Relaxed surfaces of V3O7 (C2/c)

Miller indices refer to the conventional cell with roughly a = 22.5 Å, b = 3.7 Å, c = 18.7 Å, beta = 95.2°. A slab's termination, or an adsorbate's site, needn't be the most stable one. Unless it was free, the lattice is the bulk crystal's, which may come from another functional.

A (100) slab with CH3 added as an adsorbate (CH3O84V36, net moment 13 μB), relaxed in r2SCAN+U with the first 44 atoms held:
124
Lattice="7.3088 0 0 0 18.2939 0 0 0 23.9475" pbc="T T F"
O 0.907 7.559 6.055
O 4.56 7.563 6.051
O 2.743 16.71 6.052
O 6.399 16.708 6.052
O 0.926 0.348 6.178
O 4.583 0.348 6.178
O 2.721 9.494 6.179
O 6.378 9.493 6.176
O 2.725 5.659 6.32
O 6.374 5.659 6.321
O 0.93 14.806 6.323
O 4.58 14.807 6.324
V 2.96 7.623 6.471
V 6.614 7.625 6.471
V 0.691 16.772 6.471
V 4.345 16.772 6.47
O 2.736 2.309 6.797
O 6.389 2.31 6.796
O 0.916 11.456 6.797
O 4.569 11.455 6.794
O 0.901 3.773 6.93
O 4.555 3.772 6.94
O 2.75 12.92 6.941
O 6.404 12.918 6.924
V 0.914 1.78 7.104
V 4.568 1.779 7.106
V 2.737 10.925 7.106
V 6.391 10.927 7.102
V 2.72 4.235 7.191
V 6.376 4.235 7.191
V 0.93 13.382 7.19
V 4.587 13.381 7.19
O 2.814 7.705 8.323
O 6.465 7.708 8.323
O 0.838 16.854 8.323
O 4.493 16.854 8.321
O 0.91 1.337 8.629
O 4.566 1.334 8.63
O 2.741 10.481 8.631
O 6.393 10.487 8.627
O 2.718 4.606 8.794
O 6.385 4.603 8.795
O 0.916 13.748 8.794
O 4.591 13.746 8.794
V 2.745 8.105 9.978
V 6.399 8.107 9.978
V 0.906 17.252 9.98
V 4.558 17.253 9.977
O 0.919 8.664 10.133
O 4.573 8.666 10.133
O 2.73 17.818 10.127
O 6.384 17.811 10.144
O 0.93 4.575 10.734
V 2.952 4.573 10.725
O 4.581 4.563 10.719
V 6.609 4.576 10.727
O 2.763 6.633 10.713
O 6.412 6.635 10.711
O 0.896 11.656 10.74
O 4.542 11.656 10.741
V 0.694 13.721 10.724
V 4.356 13.722 10.729
O 6.376 13.715 10.689
O 0.89 15.781 10.711
O 4.546 15.783 10.709
O 2.748 2.501 10.772
O 6.421 2.515 10.752
O 2.724 13.724 10.753
O 0.915 0.478 11.329
O 4.571 0.486 11.324
O 2.733 9.629 11.323
O 6.387 9.634 11.319
V 2.745 1.025 11.496
V 6.4 1.043 11.482
V 0.906 10.19 11.479
V 4.56 10.19 11.479
O 4.657 13.694 12.644
O 2.734 4.56 12.662
O 6.372 4.56 12.656
O 0.857 13.686 12.655
O 0.901 7.849 12.816
O 4.579 7.848 12.818
O 2.752 17.001 12.77
O 6.402 16.933 12.886
O 6.456 1.432 13.143
O 0.84 10.604 13.134
O 4.491 10.601 13.135
O 2.803 1.426 13.162
V 6.374 4.934 14.259
V 2.722 4.959 14.256
V 0.909 7.398 14.338
V 4.578 7.398 14.341
V 0.92 14.066 14.257
V 4.612 14.065 14.252
V 2.749 16.429 14.252
O 2.759 14.497 14.386
V 6.401 16.505 14.415
O 0.904 5.405 14.505
O 4.556 5.409 14.517
O 2.736 6.872 14.637
O 6.411 14.505 14.554
O 6.393 6.864 14.654
O 0.904 15.972 14.742
O 4.598 15.971 14.743
V 6.599 1.526 14.994
V 2.943 1.62 14.993
V 0.696 10.695 14.983
V 4.347 10.691 14.983
O 6.375 3.518 15.13
O 0.956 12.65 15.143
O 4.569 12.649 15.135
O 2.724 3.545 15.159
O 0.926 8.819 15.277
O 4.59 8.818 15.28
O 6.381 17.971 15.329
O 0.898 1.643 15.419
O 4.557 1.628 15.42
O 2.748 10.738 15.412
O 6.403 10.758 15.404
O 2.709 18.015 15.396
C 2.784 17.767 16.795
H 2.152 16.914 17.057
H 3.821 17.577 17.082
H 2.408 0.34 17.349

A (100) slab with CH3 added as an adsorbate (CH3O84V36, net moment 13 μB), relaxed in r2SCAN+U with the first 44 atoms held:
124
Lattice="7.3088 0 0 0 18.2939 0 0 0 23.9475" pbc="T T F"
O 0.907 7.559 6.055
O 4.56 7.563 6.051
O 2.743 16.71 6.052
O 6.399 16.708 6.052
O 0.926 0.348 6.178
O 4.583 0.348 6.178
O 2.721 9.494 6.179
O 6.378 9.493 6.176
O 2.725 5.659 6.32
O 6.374 5.659 6.321
O 0.93 14.806 6.323
O 4.58 14.807 6.324
V 2.96 7.623 6.471
V 6.614 7.625 6.471
V 0.691 16.772 6.471
V 4.345 16.772 6.47
O 2.736 2.309 6.797
O 6.389 2.31 6.796
O 0.916 11.456 6.797
O 4.569 11.455 6.794
O 0.901 3.773 6.93
O 4.555 3.772 6.94
O 2.75 12.92 6.941
O 6.404 12.918 6.924
V 0.914 1.78 7.104
V 4.568 1.779 7.106
V 2.737 10.925 7.106
V 6.391 10.927 7.102
V 2.72 4.235 7.191
V 6.376 4.235 7.191
V 0.93 13.382 7.19
V 4.587 13.381 7.19
O 2.814 7.705 8.323
O 6.465 7.708 8.323
O 0.838 16.854 8.323
O 4.493 16.854 8.321
O 0.91 1.337 8.629
O 4.566 1.334 8.63
O 2.741 10.481 8.631
O 6.393 10.487 8.627
O 2.718 4.606 8.794
O 6.385 4.603 8.795
O 0.916 13.748 8.794
O 4.591 13.746 8.794
V 2.748 8.124 9.973
V 6.404 8.11 9.978
V 0.881 17.245 9.984
V 4.568 17.246 9.981
O 0.926 8.685 10.131
O 4.577 8.681 10.135
O 2.713 17.822 10.101
O 6.37 17.762 10.113
O 6.401 2.53 10.745
O 2.757 2.593 10.746
V 6.612 4.531 10.739
O 0.932 4.608 10.74
V 2.958 4.606 10.716
O 4.587 4.632 10.728
O 2.757 6.662 10.717
O 6.423 6.653 10.716
O 0.894 11.667 10.742
O 4.561 11.664 10.741
V 0.7 13.732 10.718
V 4.36 13.73 10.721
O 6.382 13.727 10.713
O 0.907 15.769 10.725
O 4.522 15.771 10.725
O 2.73 13.706 10.773
O 0.856 0.442 11.32
O 4.589 0.44 11.319
V 2.73 1.056 11.323
O 2.74 9.644 11.322
O 6.395 9.638 11.326
V 6.382 1.039 11.483
V 0.917 10.196 11.472
V 4.575 10.194 11.471
O 6.399 4.523 12.677
O 2.757 4.594 12.671
O 0.872 13.689 12.677
O 4.665 13.697 12.665
O 0.927 7.818 12.824
O 4.606 7.816 12.824
O 2.753 16.937 12.925
O 6.427 16.922 12.925
O 6.393 1.416 13.127
O 0.861 10.591 13.135
O 4.502 10.589 13.135
O 2.747 1.43 13.22
V 2.762 4.944 14.268
V 6.414 4.919 14.278
V 0.939 7.367 14.345
V 4.61 7.367 14.345
V 0.929 14.031 14.279
V 4.641 14.034 14.27
O 2.779 14.495 14.435
V 2.77 16.408 14.402
O 0.941 5.391 14.539
O 4.586 5.393 14.547
V 6.428 16.498 14.453
O 2.768 6.855 14.64
O 6.434 14.501 14.606
O 6.425 6.853 14.659
V 2.776 1.638 14.85
O 0.98 15.955 14.783
O 4.57 15.953 14.768
V 6.422 1.54 14.997
V 0.717 10.637 14.981
V 4.366 10.639 14.98
O 2.763 3.479 15.135
O 0.982 12.616 15.14
O 4.583 12.618 15.13
O 6.419 3.535 15.181
O 0.876 1.566 15.315
O 4.632 1.578 15.327
O 0.957 8.792 15.296
O 4.616 8.792 15.293
O 2.767 10.713 15.411
O 6.423 10.736 15.397
O 6.409 17.886 15.392
O 2.797 17.928 15.452
C 2.964 17.721 16.858
H 2.773 16.676 17.115
H 3.987 17.988 17.124
H 2.243 0.052 17.389

A (100) slab with CH3 added as an adsorbate (CH3O84V36, net moment 13 μB), relaxed in r2SCAN+U with the first 44 atoms held:
124
Lattice="7.3088 0 0 0 18.2939 0 0 0 23.9475" pbc="T T F"
O 0.907 7.559 6.055
O 4.56 7.563 6.051
O 2.743 16.71 6.052
O 6.399 16.708 6.052
O 0.926 0.348 6.178
O 4.583 0.348 6.178
O 2.721 9.494 6.179
O 6.378 9.493 6.176
O 2.725 5.659 6.32
O 6.374 5.659 6.321
O 0.93 14.806 6.323
O 4.58 14.807 6.324
V 2.96 7.623 6.471
V 6.614 7.625 6.471
V 0.691 16.772 6.471
V 4.345 16.772 6.47
O 2.736 2.309 6.797
O 6.389 2.31 6.796
O 0.916 11.456 6.797
O 4.569 11.455 6.794
O 0.901 3.773 6.93
O 4.555 3.772 6.94
O 2.75 12.92 6.941
O 6.404 12.918 6.924
V 0.914 1.78 7.104
V 4.568 1.779 7.106
V 2.737 10.925 7.106
V 6.391 10.927 7.102
V 2.72 4.235 7.191
V 6.376 4.235 7.191
V 0.93 13.382 7.19
V 4.587 13.381 7.19
O 2.814 7.705 8.323
O 6.465 7.708 8.323
O 0.838 16.854 8.323
O 4.493 16.854 8.321
O 0.91 1.337 8.629
O 4.566 1.334 8.63
O 2.741 10.481 8.631
O 6.393 10.487 8.627
O 2.718 4.606 8.794
O 6.385 4.603 8.795
O 0.916 13.748 8.794
O 4.591 13.746 8.794
V 2.738 8.103 9.977
V 6.421 8.104 9.979
V 0.902 17.257 9.979
V 4.557 17.265 9.975
O 0.93 8.643 10.094
O 4.591 8.683 10.099
O 2.729 17.823 10.135
O 6.381 17.823 10.135
O 2.748 2.522 10.749
O 6.411 2.523 10.749
O 0.923 4.58 10.736
V 2.949 4.586 10.727
O 4.578 4.569 10.726
V 6.603 4.588 10.729
O 2.773 6.635 10.719
O 6.408 6.634 10.717
O 0.893 11.674 10.733
O 4.559 11.72 10.747
V 0.694 13.702 10.732
V 4.35 13.74 10.726
O 2.721 13.756 10.731
O 6.374 13.753 10.748
O 0.888 15.793 10.714
O 4.545 15.799 10.715
O 0.912 0.49 11.323
O 4.566 0.495 11.32
O 2.701 9.603 11.309
O 6.457 9.604 11.334
V 4.569 10.189 11.339
V 2.736 1.05 11.475
V 6.392 1.051 11.474
V 0.922 10.184 11.455
O 2.713 4.581 12.664
O 6.359 4.586 12.664
O 0.912 13.692 12.674
O 4.548 13.715 12.69
O 6.367 16.948 12.83
O 2.716 16.952 12.832
O 0.89 7.802 12.852
O 4.544 7.853 12.886
O 2.801 1.441 13.136
O 6.452 1.44 13.134
O 0.941 10.604 13.133
O 4.464 10.619 13.218
V 2.698 4.932 14.271
V 6.346 4.934 14.272
V 0.898 14.068 14.277
V 4.547 14.065 14.293
V 0.886 7.372 14.379
V 4.536 7.399 14.406
V 2.706 16.519 14.358
V 6.364 16.516 14.356
O 0.875 5.387 14.536
O 4.531 5.402 14.533
O 2.72 14.53 14.559
O 6.372 14.519 14.552
O 2.711 6.853 14.71
O 6.36 6.86 14.712
O 0.885 15.993 14.665
O 4.541 15.984 14.667
V 0.747 10.673 14.934
V 4.542 10.7 14.856
V 2.938 1.531 14.984
V 6.59 1.531 14.983
O 2.706 3.499 15.125
O 6.347 3.498 15.12
O 4.534 12.617 15.171
O 0.903 12.653 15.156
O 0.904 8.806 15.307
O 4.531 8.863 15.315
O 6.406 10.744 15.3
O 2.7 17.953 15.281
O 6.35 17.953 15.276
O 0.882 1.596 15.41
O 4.537 1.592 15.414
O 2.663 10.753 15.594
C 2.792 10.774 17.011
H 3.845 10.881 17.305
H 2.422 9.838 17.437
H 2.256 11.633 17.424

A (100) slab with CH3 added as an adsorbate (CH3O84V36, net moment 13 μB), relaxed in r2SCAN+U with the first 44 atoms held:
124
Lattice="7.3088 0 0 0 18.2939 0 0 0 23.9475" pbc="T T F"
O 0.907 7.559 6.055
O 4.56 7.563 6.051
O 2.743 16.71 6.052
O 6.399 16.708 6.052
O 0.926 0.348 6.178
O 4.583 0.348 6.178
O 2.721 9.494 6.179
O 6.378 9.493 6.176
O 2.725 5.659 6.32
O 6.374 5.659 6.321
O 0.93 14.806 6.323
O 4.58 14.807 6.324
V 2.96 7.623 6.471
V 6.614 7.625 6.471
V 0.691 16.772 6.471
V 4.345 16.772 6.47
O 2.736 2.309 6.797
O 6.389 2.31 6.796
O 0.916 11.456 6.797
O 4.569 11.455 6.794
O 0.901 3.773 6.93
O 4.555 3.772 6.94
O 2.75 12.92 6.941
O 6.404 12.918 6.924
V 0.914 1.78 7.104
V 4.568 1.779 7.106
V 2.737 10.925 7.106
V 6.391 10.927 7.102
V 2.72 4.235 7.191
V 6.376 4.235 7.191
V 0.93 13.382 7.19
V 4.587 13.381 7.19
O 2.814 7.705 8.323
O 6.465 7.708 8.323
O 0.838 16.854 8.323
O 4.493 16.854 8.321
O 0.91 1.337 8.629
O 4.566 1.334 8.63
O 2.741 10.481 8.631
O 6.393 10.487 8.627
O 2.718 4.606 8.794
O 6.385 4.603 8.795
O 0.916 13.748 8.794
O 4.591 13.746 8.794
V 2.744 8.105 9.978
V 6.399 8.107 9.976
V 0.905 17.252 9.979
V 4.558 17.252 9.979
O 0.92 8.668 10.128
O 4.572 8.667 10.131
O 2.731 17.811 10.142
O 6.385 17.813 10.136
O 2.769 2.509 10.748
O 0.929 4.57 10.722
V 2.957 4.579 10.72
O 4.586 4.58 10.712
V 6.609 4.582 10.744
O 2.759 6.636 10.717
O 6.416 6.638 10.708
O 0.898 11.658 10.737
O 4.539 11.657 10.738
V 0.696 13.716 10.724
O 2.721 13.724 10.72
V 4.35 13.716 10.722
O 6.376 13.718 10.733
O 0.89 15.781 10.712
O 4.545 15.78 10.71
O 6.407 2.518 10.76
O 0.919 0.483 11.323
O 4.569 0.479 11.331
O 2.732 9.622 11.325
O 6.387 9.641 11.309
V 2.741 1.045 11.487
V 6.396 1.041 11.479
V 0.906 10.188 11.473
V 4.561 10.187 11.474
O 2.729 4.521 12.635
O 6.381 4.593 12.674
O 0.929 13.672 12.657
O 4.577 13.674 12.655
O 0.834 7.819 12.8
O 4.65 7.82 12.803
O 2.742 16.947 12.837
O 6.395 16.938 12.82
O 6.469 1.42 13.135
O 0.839 10.589 13.129
O 4.491 10.588 13.13
O 2.797 1.463 13.151
V 2.732 5.001 14.206
V 6.385 4.912 14.298
V 0.89 7.372 14.324
V 4.601 7.372 14.327
V 0.929 14.037 14.26
V 4.59 14.038 14.259
V 6.393 16.49 14.343
V 2.739 16.477 14.353
O 2.741 6.872 14.514
O 2.75 14.498 14.516
O 6.405 14.498 14.515
O 0.875 5.388 14.604
O 4.592 5.386 14.613
O 6.395 6.866 14.681
O 0.919 15.958 14.656
O 4.567 15.959 14.658
V 2.968 1.442 14.999
V 6.607 1.501 14.986
V 0.694 10.656 14.979
V 4.344 10.659 14.98
O 6.386 3.454 15.129
O 0.925 12.619 15.137
O 4.588 12.62 15.136
O 2.7 3.403 15.316
O 0.954 8.792 15.27
O 4.565 8.792 15.273
O 2.715 17.902 15.313
O 6.378 17.905 15.279
O 0.891 1.517 15.438
O 4.579 1.531 15.409
O 2.744 10.732 15.406
O 6.4 10.71 15.399
C 2.805 3.694 16.706
H 2.262 4.614 16.941
H 3.855 3.796 16.992
H 2.338 2.891 17.286

A (100) slab with CH3 added as an adsorbate (CH3O84V36, net moment 13 μB), relaxed in r2SCAN+U with the first 44 atoms held:
124
Lattice="7.3088 0 0 0 18.2939 0 0 0 23.9475" pbc="T T F"
O 0.907 7.559 6.055
O 4.56 7.563 6.051
O 2.743 16.71 6.052
O 6.399 16.708 6.052
O 0.926 0.348 6.178
O 4.583 0.348 6.178
O 2.721 9.494 6.179
O 6.378 9.493 6.176
O 2.725 5.659 6.32
O 6.374 5.659 6.321
O 0.93 14.806 6.323
O 4.58 14.807 6.324
V 2.96 7.623 6.471
V 6.614 7.625 6.471
V 0.691 16.772 6.471
V 4.345 16.772 6.47
O 2.736 2.309 6.797
O 6.389 2.31 6.796
O 0.916 11.456 6.797
O 4.569 11.455 6.794
O 0.901 3.773 6.93
O 4.555 3.772 6.94
O 2.75 12.92 6.941
O 6.404 12.918 6.924
V 0.914 1.78 7.104
V 4.568 1.779 7.106
V 2.737 10.925 7.106
V 6.391 10.927 7.102
V 2.72 4.235 7.191
V 6.376 4.235 7.191
V 0.93 13.382 7.19
V 4.587 13.381 7.19
O 2.814 7.705 8.323
O 6.465 7.708 8.323
O 0.838 16.854 8.323
O 4.493 16.854 8.321
O 0.91 1.337 8.629
O 4.566 1.334 8.63
O 2.741 10.481 8.631
O 6.393 10.487 8.627
O 2.718 4.606 8.794
O 6.385 4.603 8.795
O 0.916 13.748 8.794
O 4.591 13.746 8.794
V 2.746 8.119 9.975
V 6.403 8.111 9.977
V 0.878 17.251 9.982
V 4.57 17.251 9.981
O 0.926 8.681 10.128
O 4.574 8.679 10.133
O 2.711 17.833 10.101
O 6.367 17.778 10.098
O 6.397 2.54 10.745
V 6.608 4.522 10.738
V 2.951 4.584 10.703
O 2.754 6.653 10.722
O 6.418 6.65 10.709
O 0.906 11.664 10.738
O 4.55 11.662 10.741
V 0.704 13.741 10.722
O 2.73 13.717 10.728
V 4.359 13.743 10.721
O 6.384 13.719 10.732
O 0.897 15.775 10.719
O 4.533 15.776 10.718
O 2.752 2.583 10.756
O 0.93 4.611 10.769
O 4.579 4.63 10.758
O 0.845 0.451 11.323
O 4.592 0.451 11.321
V 2.725 1.042 11.348
O 2.739 9.632 11.33
O 6.394 9.651 11.314
V 6.377 1.043 11.491
V 0.91 10.199 11.471
V 4.568 10.197 11.472
O 2.759 4.544 12.71
O 6.408 4.539 12.704
O 0.947 13.693 12.658
O 4.612 13.696 12.657
O 0.846 7.85 12.794
O 4.694 7.852 12.799
O 2.776 16.957 12.845
O 6.423 16.955 12.841
O 6.377 1.45 13.132
O 0.854 10.606 13.134
O 4.503 10.601 13.137
O 2.729 1.475 13.235
V 6.424 4.925 14.3
V 2.77 5.025 14.254
V 0.914 7.407 14.315
V 4.646 7.406 14.321
V 0.967 14.062 14.258
V 4.63 14.064 14.258
V 2.786 16.494 14.36
V 6.44 16.505 14.365
O 2.774 6.888 14.493
O 2.79 14.509 14.501
O 6.444 14.505 14.522
O 0.967 5.397 14.588
O 4.573 5.405 14.567
O 6.432 6.856 14.685
O 0.964 15.962 14.675
O 4.606 15.969 14.683
V 2.698 1.45 14.882
V 6.372 1.507 15
V 0.723 10.71 14.977
V 4.372 10.709 14.978
O 0.966 12.637 15.145
O 4.618 12.638 15.141
O 6.408 3.55 15.207
O 2.764 3.524 15.305
O 0.984 8.808 15.254
O 4.592 8.806 15.263
O 6.443 17.899 15.314
O 2.747 17.954 15.283
O 0.892 1.601 15.361
O 4.645 1.572 15.355
O 2.775 10.741 15.422
O 6.431 10.722 15.41
C 2.715 3.79 16.712
H 2.813 4.863 16.903
H 1.752 3.438 17.085
H 3.546 3.271 17.194

A (100) slab with CH3 added as an adsorbate (CH3O84V36, net moment 13 μB), relaxed in r2SCAN+U with the first 44 atoms held:
124
Lattice="7.3088 0 0 0 18.2939 0 0 0 23.9475" pbc="T T F"
O 0.907 7.559 6.055
O 4.56 7.563 6.051
O 2.743 16.71 6.052
O 6.399 16.708 6.052
O 0.926 0.348 6.178
O 4.583 0.348 6.178
O 2.721 9.494 6.179
O 6.378 9.493 6.176
O 2.725 5.659 6.32
O 6.374 5.659 6.321
O 0.93 14.806 6.323
O 4.58 14.807 6.324
V 2.96 7.623 6.471
V 6.614 7.625 6.471
V 0.691 16.772 6.471
V 4.345 16.772 6.47
O 2.736 2.309 6.797
O 6.389 2.31 6.796
O 0.916 11.456 6.797
O 4.569 11.455 6.794
O 0.901 3.773 6.93
O 4.555 3.772 6.94
O 2.75 12.92 6.941
O 6.404 12.918 6.924
V 0.914 1.78 7.104
V 4.568 1.779 7.106
V 2.737 10.925 7.106
V 6.391 10.927 7.102
V 2.72 4.235 7.191
V 6.376 4.235 7.191
V 0.93 13.382 7.19
V 4.587 13.381 7.19
O 2.814 7.705 8.323
O 6.465 7.708 8.323
O 0.838 16.854 8.323
O 4.493 16.854 8.321
O 0.91 1.337 8.629
O 4.566 1.334 8.63
O 2.741 10.481 8.631
O 6.393 10.487 8.627
O 2.718 4.606 8.794
O 6.385 4.603 8.795
O 0.916 13.748 8.794
O 4.591 13.746 8.794
V 2.751 8.113 9.977
V 6.404 8.122 9.974
V 0.915 17.246 9.981
V 4.538 17.242 9.984
O 0.924 8.689 10.133
O 4.582 8.686 10.133
O 2.716 17.758 10.106
O 6.366 17.814 10.105
O 2.762 2.536 10.723
O 6.398 2.583 10.733
V 2.958 4.528 10.734
O 0.932 4.625 10.744
O 4.587 4.625 10.725
V 6.611 4.586 10.724
O 2.761 6.662 10.72
O 6.419 6.664 10.719
O 0.907 11.674 10.747
O 4.556 11.671 10.733
V 0.706 13.74 10.722
O 2.732 13.719 10.744
V 4.361 13.734 10.711
O 0.876 15.764 10.716
O 4.558 15.763 10.728
O 6.386 13.706 10.768
O 4.506 0.421 11.33
O 0.937 0.455 11.296
V 6.381 1.052 11.333
O 2.744 9.643 11.324
O 6.396 9.649 11.32
V 2.725 1.046 11.469
V 0.927 10.197 11.463
V 4.579 10.2 11.462
O 2.761 4.511 12.674
O 6.393 4.562 12.678
O 0.956 13.732 12.691
O 4.585 13.705 12.684
O 0.93 7.81 12.829
O 4.597 7.809 12.825
O 2.599 16.92 12.902
O 6.583 16.944 12.917
O 2.73 1.436 13.104
O 0.86 10.578 13.133
O 4.516 10.599 13.125
O 6.403 1.457 13.204
V 2.764 4.926 14.27
V 6.412 4.917 14.278
V 0.943 7.35 14.345
V 4.599 7.364 14.347
V 0.963 14.013 14.303
V 4.618 14.058 14.276
V 2.827 16.534 14.421
V 6.385 16.557 14.435
O 0.93 5.397 14.515
O 4.594 5.393 14.545
O 2.751 14.54 14.589
O 6.47 14.549 14.557
O 4.613 16 14.642
O 2.765 6.858 14.65
O 6.423 6.852 14.66
V 6.408 1.575 14.85
V 2.755 1.577 14.979
V 0.71 10.585 14.972
V 4.376 10.639 14.968
O 0.954 12.581 15.1
O 4.617 12.645 15.138
O 0.944 16.045 15.094
O 6.432 3.482 15.153
O 2.739 3.561 15.195
O 0.994 1.561 15.305
O 4.518 1.624 15.279
O 0.966 8.782 15.316
O 4.611 8.797 15.289
O 6.362 17.999 15.326
O 2.775 10.731 15.387
O 6.415 10.725 15.386
O 2.833 17.915 15.35
C 0.944 16.048 16.547
H 0.043 15.546 16.905
H 1.822 15.502 16.898
H 0.973 17.081 16.885

A (100) slab with CH3 added as an adsorbate (CH3O84V36, net moment 13 μB), relaxed in r2SCAN+U with the first 44 atoms held:
124
Lattice="7.3088 0 0 0 18.2939 0 0 0 23.9475" pbc="T T F"
O 0.907 7.559 6.055
O 4.56 7.563 6.051
O 2.743 16.71 6.052
O 6.399 16.708 6.052
O 0.926 0.348 6.178
O 4.583 0.348 6.178
O 2.721 9.494 6.179
O 6.378 9.493 6.176
O 2.725 5.659 6.32
O 6.374 5.659 6.321
O 0.93 14.806 6.323
O 4.58 14.807 6.324
V 2.96 7.623 6.471
V 6.614 7.625 6.471
V 0.691 16.772 6.471
V 4.345 16.772 6.47
O 2.736 2.309 6.797
O 6.389 2.31 6.796
O 0.916 11.456 6.797
O 4.569 11.455 6.794
O 0.901 3.773 6.93
O 4.555 3.772 6.94
O 2.75 12.92 6.941
O 6.404 12.918 6.924
V 0.914 1.78 7.104
V 4.568 1.779 7.106
V 2.737 10.925 7.106
V 6.391 10.927 7.102
V 2.72 4.235 7.191
V 6.376 4.235 7.191
V 0.93 13.382 7.19
V 4.587 13.381 7.19
O 2.814 7.705 8.323
O 6.465 7.708 8.323
O 0.838 16.854 8.323
O 4.493 16.854 8.321
O 0.91 1.337 8.629
O 4.566 1.334 8.63
O 2.741 10.481 8.631
O 6.393 10.487 8.627
O 2.718 4.606 8.794
O 6.385 4.603 8.795
O 0.916 13.748 8.794
O 4.591 13.746 8.794
V 2.751 8.103 9.978
V 6.414 8.104 9.981
V 0.897 17.252 9.979
V 4.55 17.254 9.977
O 0.941 8.656 10.144
O 4.598 8.659 10.121
O 2.725 17.815 10.135
O 6.377 17.812 10.137
O 2.748 2.516 10.745
O 6.401 2.516 10.745
O 0.917 4.57 10.737
V 2.942 4.579 10.726
O 4.571 4.573 10.728
V 6.597 4.578 10.727
O 2.761 6.631 10.715
O 6.42 6.632 10.716
O 0.896 11.687 10.74
O 4.563 11.673 10.714
V 0.689 13.711 10.733
O 2.714 13.733 10.722
V 4.344 13.721 10.718
O 6.369 13.741 10.734
O 0.885 15.787 10.715
O 4.533 15.787 10.712
O 0.907 0.485 11.317
O 4.562 0.484 11.32
O 2.781 9.627 11.304
O 6.4 9.627 11.32
V 4.582 10.192 11.432
V 2.729 1.043 11.471
V 6.383 1.042 11.471
V 0.934 10.209 11.471
O 2.692 4.548 12.664
O 6.343 4.548 12.663
O 0.893 13.669 12.677
O 4.547 13.692 12.653
O 4.513 7.742 12.83
O 2.688 16.93 12.831
O 6.364 16.923 12.832
O 0.873 7.782 12.88
O 2.791 1.423 13.132
O 6.447 1.422 13.132
O 0.97 10.575 13.128
O 4.569 10.579 13.105
V 2.672 4.887 14.273
V 6.323 4.889 14.272
V 0.877 14.029 14.282
V 4.528 14.052 14.257
V 0.856 7.328 14.396
V 4.506 7.332 14.36
V 2.685 16.492 14.356
V 6.349 16.488 14.357
O 4.504 5.345 14.542
O 0.849 5.351 14.54
O 2.699 14.508 14.533
O 6.356 14.497 14.538
O 2.678 6.811 14.701
O 6.336 6.812 14.691
O 0.867 15.961 14.68
O 4.522 15.97 14.662
V 4.679 10.652 14.927
V 2.923 1.494 14.984
V 6.578 1.494 14.984
V 0.887 10.6 14.997
O 2.672 3.458 15.128
O 6.333 3.459 15.128
O 4.504 12.631 15.121
O 0.892 12.61 15.165
O 4.508 8.779 15.263
O 2.677 17.924 15.285
O 6.333 17.923 15.282
O 0.867 1.56 15.412
O 4.522 1.562 15.41
O 0.849 8.762 15.366
O 6.298 10.759 15.378
O 2.793 10.74 15.6
C 2.832 10.88 17.02
H 2.375 11.828 17.313
H 3.869 10.887 17.377
H 2.327 10.033 17.495

A (100) slab with CH3 added as an adsorbate (CH3O84V36, net moment 13 μB), relaxed in r2SCAN+U with the first 44 atoms held:
124
Lattice="7.3088 0 0 0 18.2939 0 0 0 23.9475" pbc="T T F"
O 0.907 7.559 6.055
O 4.56 7.563 6.051
O 2.743 16.71 6.052
O 6.399 16.708 6.052
O 0.926 0.348 6.178
O 4.583 0.348 6.178
O 2.721 9.494 6.179
O 6.378 9.493 6.176
O 2.725 5.659 6.32
O 6.374 5.659 6.321
O 0.93 14.806 6.323
O 4.58 14.807 6.324
V 2.96 7.623 6.471
V 6.614 7.625 6.471
V 0.691 16.772 6.471
V 4.345 16.772 6.47
O 2.736 2.309 6.797
O 6.389 2.31 6.796
O 0.916 11.456 6.797
O 4.569 11.455 6.794
O 0.901 3.773 6.93
O 4.555 3.772 6.94
O 2.75 12.92 6.941
O 6.404 12.918 6.924
V 0.914 1.78 7.104
V 4.568 1.779 7.106
V 2.737 10.925 7.106
V 6.391 10.927 7.102
V 2.72 4.235 7.191
V 6.376 4.235 7.191
V 0.93 13.382 7.19
V 4.587 13.381 7.19
O 2.814 7.705 8.323
O 6.465 7.708 8.323
O 0.838 16.854 8.323
O 4.493 16.854 8.321
O 0.91 1.337 8.629
O 4.566 1.334 8.63
O 2.741 10.481 8.631
O 6.393 10.487 8.627
O 2.718 4.606 8.794
O 6.385 4.603 8.795
O 0.916 13.748 8.794
O 4.591 13.746 8.794
V 2.75 8.117 9.976
V 6.404 8.123 9.974
V 0.911 17.244 9.982
V 4.537 17.246 9.981
O 0.923 8.687 10.131
O 4.58 8.687 10.131
O 2.713 17.767 10.106
O 6.368 17.817 10.108
O 2.748 2.549 10.732
O 6.409 2.578 10.749
O 0.932 4.627 10.743
V 2.958 4.553 10.729
O 4.588 4.618 10.735
V 6.612 4.589 10.727
O 2.764 6.66 10.718
O 6.417 6.662 10.718
O 0.907 11.667 10.741
O 4.55 11.668 10.741
V 0.7 13.727 10.719
V 4.361 13.729 10.719
O 6.382 13.708 10.719
O 0.878 15.769 10.725
O 4.552 15.77 10.723
O 2.731 13.725 10.772
O 0.939 0.444 11.312
O 4.501 0.441 11.311
V 6.383 1.046 11.343
O 2.74 9.638 11.326
O 6.395 9.648 11.322
V 2.725 1.052 11.451
V 0.92 10.197 11.471
V 4.572 10.197 11.47
O 2.749 4.535 12.67
O 6.406 4.557 12.686
O 0.881 13.68 12.679
O 4.66 13.693 12.665
O 0.923 7.822 12.821
O 4.612 7.815 12.819
O 2.761 16.898 12.894
O 6.425 16.946 12.928
O 2.737 1.403 13.104
O 0.855 10.597 13.135
O 4.505 10.593 13.133
O 6.389 1.446 13.223
V 6.417 4.912 14.286
V 2.761 4.95 14.261
V 0.939 7.372 14.342
V 4.61 7.369 14.341
V 0.93 14.035 14.278
V 4.649 14.035 14.268
V 2.774 16.393 14.381
O 0.933 5.396 14.534
O 4.594 5.395 14.535
O 2.782 14.486 14.453
V 6.428 16.525 14.452
O 2.769 6.866 14.636
O 6.435 14.519 14.591
O 6.424 6.847 14.66
O 0.969 15.961 14.769
O 4.586 15.958 14.759
V 6.398 1.551 14.868
V 2.75 1.646 14.955
V 0.719 10.644 14.98
V 4.373 10.641 14.978
O 0.969 12.624 15.147
O 4.603 12.621 15.132
O 6.418 3.472 15.158
O 2.758 3.565 15.182
O 1.014 1.57 15.32
O 4.502 1.587 15.317
O 0.956 8.798 15.29
O 4.623 8.797 15.287
O 6.411 17.977 15.345
O 2.773 10.721 15.408
O 6.426 10.736 15.4
O 2.788 17.867 15.439
C 2.836 17.624 16.845
H 2.741 16.554 17.053
H 3.791 17.99 17.228
H 1.999 18.146 17.314
